Relaxed structures: Fm-3m ZrN(100) on P4/mmm TiAlN2(110) [rock salt (100)]

8 cells of ZrN(100) on 5 of TiAlN2(110), with [010] along [2-21]; the film is strained by +2.7% and +0.9% in the plane and −0.4% along its normal. The learned potential PET-MAD placed the film on the substrate, for up to three pairs of terminations. DFT then relaxed up to 6 Å on each side of the interface, with the rest of the substrate held and the rest of the film rigid, and the same atoms of each slab alone.

The interface (30 Al, 108 N, 30 Ti and 48 Zr atoms), relaxed in r2SCAN+rVV10:
216
Lattice="-8.2685 4.2066 0 -4.1343 -8.4131 0 0 0 38.4" pbc="T T F"
N -6.203 -6.313 6.979
N -10.337 -2.106 6.979
N -6.203 -2.106 6.979
N -2.069 -2.106 6.979
N -6.203 2.101 6.979
Ti -4.135 -6.31 7.193
Al -10.335 -4.205 7.196
N -8.271 -4.208 7.173
Al -6.201 -4.205 7.196
N -4.136 -4.208 7.173
Al -2.067 -4.205 7.196
Ti -8.27 -2.103 7.193
Ti -4.135 -2.103 7.193
N -8.271 -0.001 7.173
Al -6.201 0.001 7.196
N -4.136 -0.001 7.173
Al -2.067 0.001 7.196
N -0.002 -0.001 7.173
Ti -8.27 2.103 7.193
Ti -4.135 2.103 7.193
Ti -6.204 -6.312 9.202
N -4.137 -6.311 9.157
N -10.337 -4.207 9.204
Al -8.268 -4.206 9.186
N -6.203 -4.207 9.204
Al -4.134 -4.206 9.186
N -2.069 -4.207 9.204
Ti -10.338 -2.105 9.202
N -8.271 -2.105 9.157
Ti -6.204 -2.105 9.202
N -4.137 -2.105 9.157
Ti -2.069 -2.105 9.202
Al -8.268 0 9.186
N -6.203 0 9.204
Al -4.134 0 9.186
N -2.069 0 9.204
Al 0 0 9.186
N -8.271 2.102 9.157
Ti -6.204 2.101 9.202
N -4.137 2.102 9.157
N -6.203 -6.311 11.246
Ti -4.135 -6.311 11.223
Al -10.335 -4.206 11.245
N -8.269 -4.206 11.234
Al -6.201 -4.206 11.245
N -4.135 -4.206 11.234
Al -2.066 -4.206 11.245
N -10.337 -2.104 11.246
Ti -8.27 -2.104 11.223
N -6.203 -2.104 11.246
Ti -4.135 -2.104 11.223
N -2.069 -2.104 11.246
N -8.269 0.001 11.234
Al -6.201 0.001 11.245
N -4.135 0.001 11.234
Al -2.066 0.001 11.245
N -0.001 0.001 11.234
Ti -8.27 2.102 11.223
N -6.203 2.103 11.246
Ti -4.135 2.102 11.223
N -8.265 -6.304 13.32
Ti -6.202 -6.309 13.347
N -4.139 -6.315 13.319
N -10.337 -4.207 13.301
Al -8.249 -4.207 13.316
N -6.192 -4.215 13.3
Al -4.131 -4.221 13.307
N -2.068 -4.202 13.279
Ti -10.341 -2.086 13.334
N -8.269 -2.117 13.286
Ti -6.206 -2.109 13.325
N -4.135 -2.103 13.261
Ti -2.063 -2.097 13.324
Al -8.268 -0.001 13.28
N -6.201 -0.005 13.28
Al -4.139 0.015 13.307
N -2.079 0.009 13.3
Al -0.022 0.001 13.314
N -8.269 2.116 13.284
Ti -6.198 2.085 13.335
Al -10.341 -4.205 15.287
N -8.232 -4.188 15.331
N -4.118 -4.201 15.322
Ti -4.135 -2.101 15.322
N -8.269 -0.001 15.276
N -4.149 -0.005 15.329
N -0.037 -0.018 15.326
Al -6.178 -4.249 15.418
N -10.351 -2.058 15.363
N -6.211 -2.107 15.355
N -2.058 -2.101 15.351
Ti -8.297 -2.046 15.38
Al -10.289 0.019 15.376
Al -6.247 -0.022 15.383
Al -2.089 0.044 15.414
Ti -8.239 2.045 15.376
N -6.186 2.056 15.365
Ti -8.24 -6.297 15.457
N -6.202 -6.308 15.471
Ti -4.163 -6.322 15.453
N -10.344 -4.208 17.166
Al -8.458 -4.073 17.321
Al -4.018 -4 17.331
Ti -6.265 -2.217 17.333
Ti -10.457 -2.063 17.341
Ti -2.006 -1.995 17.325
Al -4.246 -0.207 17.347
Ti -6.087 2.067 17.341
Al -8.104 4.074 17.322
N -2.04 -4.144 17.392
N -4.131 -2.103 17.364
N -6.231 -0.065 17.397
N -2.254 -0.003 17.449
N -5.991 -4.207 17.457
N -8.36 -2.104 17.579
N -8.18 2.101 17.577
N -4.144 -6.653 17.667
Ti -6.199 -6.309 17.66
N -8.257 -5.957 17.668
Al -8.267 0.005 17.818
N -8.264 0.006 19.819
N -6.196 -6.302 19.938
Zr -4.066 -7.225 19.954
Zr -8.325 -5.379 19.951
Zr -5.271 -4.15 19.982
Zr -2.201 -3.276 20.02
Zr -9.155 -2.216 20.009
Zr -6.05 -0.911 20.006
Zr -2.988 -0.041 19.979
Zr -7.367 2.23 20.019
N -3.078 -5.279 20.082
N -10.331 -4.199 20.079
N -7.209 -3.194 20.096
N -4.127 -2.1 20.134
N -1.043 -0.996 20.098
N -5.189 1.098 20.088
N -4.122 -7.35 22.232
N -8.268 -5.252 22.231
N -5.155 -4.194 22.227
N -2.074 -3.154 22.209
N -9.279 -2.11 22.221
N -6.181 -1.034 22.203
N -3.102 0.006 22.226
N -7.247 2.128 22.225
Zr -6.197 -6.301 22.295
Zr -3.081 -5.255 22.294
Zr -10.327 -4.196 22.29
Zr -7.218 -3.136 22.301
Zr -4.13 -2.093 22.303
Zr -1.04 -1.049 22.303
Zr -8.261 0.005 22.316
Zr -5.173 1.065 22.295
Zr -4.128 -7.352 24.552
N -6.195 -6.301 24.552
Zr -8.262 -5.249 24.552
N -3.094 -5.249 24.552
N -10.329 -4.197 24.552
Zr -5.161 -4.197 24.552
N -7.229 -3.146 24.552
Zr -2.061 -3.146 24.552
Zr -9.296 -2.094 24.552
N -4.128 -2.094 24.552
Zr -6.195 -1.042 24.552
N -1.027 -1.042 24.552
N -8.262 0.009 24.552
Zr -3.094 0.009 24.552
N -5.161 1.061 24.552
Zr -7.229 2.113 24.552
N -4.128 -7.352 26.833
Zr -6.195 -6.301 26.833
N -8.262 -5.249 26.833
Zr -3.094 -5.249 26.833
Zr -10.329 -4.197 26.833
N -5.161 -4.197 26.833
Zr -7.229 -3.146 26.833
N -2.061 -3.146 26.833
N -9.296 -2.094 26.833
Zr -4.128 -2.094 26.833
N -6.195 -1.042 26.833
Zr -1.027 -1.042 26.833
Zr -8.262 0.009 26.833
N -3.094 0.009 26.833
Zr -5.161 1.061 26.833
N -7.229 2.113 26.833
Zr -4.128 -7.353 29.098
N -6.194 -6.301 29.132
Zr -8.262 -5.249 29.098
N -3.093 -5.249 29.132
N -10.328 -4.197 29.132
Zr -5.161 -4.198 29.098
N -7.227 -3.146 29.132
Zr -2.061 -3.146 29.098
Zr -9.296 -2.094 29.098
N -4.127 -2.094 29.132
Zr -6.195 -1.043 29.098
N -1.026 -1.043 29.132
N -8.261 0.009 29.132
Zr -3.094 0.009 29.098
N -5.16 1.061 29.132
Zr -7.228 2.112 29.098
Zr -6.194 -6.3 31.269
Zr -3.093 -5.248 31.269
Zr -10.328 -4.196 31.269
Zr -7.227 -3.145 31.269
Zr -4.126 -2.093 31.269
Zr -1.026 -1.041 31.269
Zr -8.261 0.01 31.269
Zr -5.16 1.062 31.269
N -4.124 -7.351 31.453
N -8.259 -5.247 31.453
N -5.158 -4.196 31.453
N -2.057 -3.144 31.453
N -9.292 -2.092 31.453
N -6.191 -1.041 31.453
N -3.091 0.011 31.453
N -7.225 2.114 31.453

The strained slab of Fm-3m ZrN(100) alone (48 N and 48 Zr atoms), relaxed in r2SCAN+rVV10:
96
Lattice="-8.2685 4.2066 0 -4.1343 -8.4131 0 0 0 25.6" pbc="T T F"
N -6.211 -6.325 7.096
N -3.111 -5.273 7.096
N -10.346 -4.221 7.096
N -7.245 -3.17 7.096
N -4.144 -2.118 7.096
N -1.043 -1.067 7.096
N -8.278 -0.015 7.097
N -5.178 1.037 7.096
Zr -4.144 -7.376 7.241
Zr -8.278 -5.273 7.24
Zr -5.178 -4.222 7.241
Zr -2.077 -3.17 7.24
Zr -9.312 -2.118 7.24
Zr -6.211 -1.067 7.24
Zr -3.111 -0.015 7.24
Zr -7.245 2.088 7.24
N -4.144 -7.376 9.358
Zr -6.212 -6.324 9.436
N -8.278 -5.273 9.358
Zr -3.11 -5.273 9.436
Zr -10.345 -4.222 9.436
N -5.178 -4.221 9.358
Zr -7.245 -3.17 9.436
N -2.077 -3.17 9.358
N -9.312 -2.118 9.358
Zr -4.144 -2.118 9.436
N -6.211 -1.066 9.358
Zr -1.044 -1.067 9.436
Zr -8.279 -0.015 9.436
N -3.111 -0.015 9.358
Zr -5.178 1.037 9.436
N -7.245 2.089 9.358
Zr -4.144 -7.376 11.66
N -6.212 -6.325 11.66
Zr -8.279 -5.273 11.66
N -3.111 -5.273 11.66
N -10.346 -4.221 11.66
Zr -5.178 -4.221 11.66
N -7.245 -3.17 11.66
Zr -2.077 -3.17 11.66
Zr -9.312 -2.118 11.66
N -4.144 -2.118 11.66
Zr -6.212 -1.066 11.66
N -1.044 -1.066 11.66
N -8.279 -0.015 11.66
Zr -3.111 -0.015 11.66
N -5.178 1.037 11.66
Zr -7.245 2.088 11.66
N -4.144 -7.376 13.941
Zr -6.212 -6.325 13.941
N -8.279 -5.273 13.941
Zr -3.111 -5.273 13.941
Zr -10.346 -4.221 13.941
N -5.178 -4.221 13.941
Zr -7.245 -3.17 13.941
N -2.077 -3.17 13.941
N -9.312 -2.118 13.941
Zr -4.144 -2.118 13.941
N -6.212 -1.066 13.941
Zr -1.044 -1.066 13.941
Zr -8.279 -0.015 13.941
N -3.111 -0.015 13.941
Zr -5.178 1.037 13.941
N -7.245 2.088 13.941
Zr -4.144 -7.377 16.206
N -6.21 -6.325 16.24
Zr -8.278 -5.273 16.206
N -3.11 -5.273 16.24
N -10.345 -4.221 16.24
Zr -5.178 -4.222 16.206
N -7.244 -3.17 16.24
Zr -2.077 -3.17 16.206
Zr -9.312 -2.118 16.206
N -4.143 -2.118 16.24
Zr -6.211 -1.067 16.206
N -1.042 -1.067 16.24
N -8.277 -0.015 16.24
Zr -3.111 -0.015 16.206
N -5.177 1.037 16.24
Zr -7.245 2.088 16.206
Zr -6.21 -6.324 18.377
Zr -3.109 -5.272 18.377
Zr -10.344 -4.22 18.377
Zr -7.244 -3.169 18.377
Zr -4.143 -2.117 18.377
Zr -1.042 -1.065 18.377
Zr -8.277 -0.014 18.377
Zr -5.176 1.038 18.377
N -4.141 -7.375 18.562
N -8.275 -5.271 18.562
N -5.174 -4.22 18.562
N -2.074 -3.168 18.562
N -9.309 -2.116 18.562
N -6.208 -1.065 18.562
N -3.107 -0.013 18.562
N -7.241 2.09 18.562
